Relaxed structures: Cs4PtO4

In Cs4PtO4, every Pt atom was replaced by Ti, Rh, Sn or Hf. Each began in the structure of Cs4PtO4, and the atoms and the lattice relaxed within its symmetry.

Cs4TiO4 (C2/m), unstable to distortion according to a learned potential, relaxed in PBEsol (VASP):
{"group": "C2/m", "cell": {"a": 10.284, "b": 6.702, "c": 6.551, "beta": 107.91}, "sites": [["Cs", "4i", 0.1108, 0.5, 0.844], ["Cs", "4i", 0.1882, 0, 0.586], ["O", "8j", 0.0992, 0.2002, 0.189], ["Ti", "2a", 0, 0, 0]]}

Cs4SnO4 (C2/m), unstable to distortion according to a learned potential, relaxed in PBEsol (VASP):
{"group": "C2/m", "cell": {"a": 10.451, "b": 6.812, "c": 6.75, "beta": 109.05}, "sites": [["Cs", "4i", 0.1102, 0.5, 0.8424], ["Cs", "4i", 0.1939, 0, 0.5896], ["O", "8j", 0.1124, 0.2098, 0.19], ["Sn", "2a", 0, 0, 0]]}

Cs4HfO4 (C2/m), unstable to distortion according to a learned potential, relaxed in PBEsol (VASP):
{"group": "C2/m", "cell": {"a": 10.359, "b": 6.854, "c": 6.635, "beta": 107.41}, "sites": [["Cs", "4i", 0.1077, 0.5, 0.8406], ["Cs", "4i", 0.1886, 0, 0.5883], ["Hf", "2a", 0, 0, 0], ["O", "8j", 0.1004, 0.208, 0.2006]]}
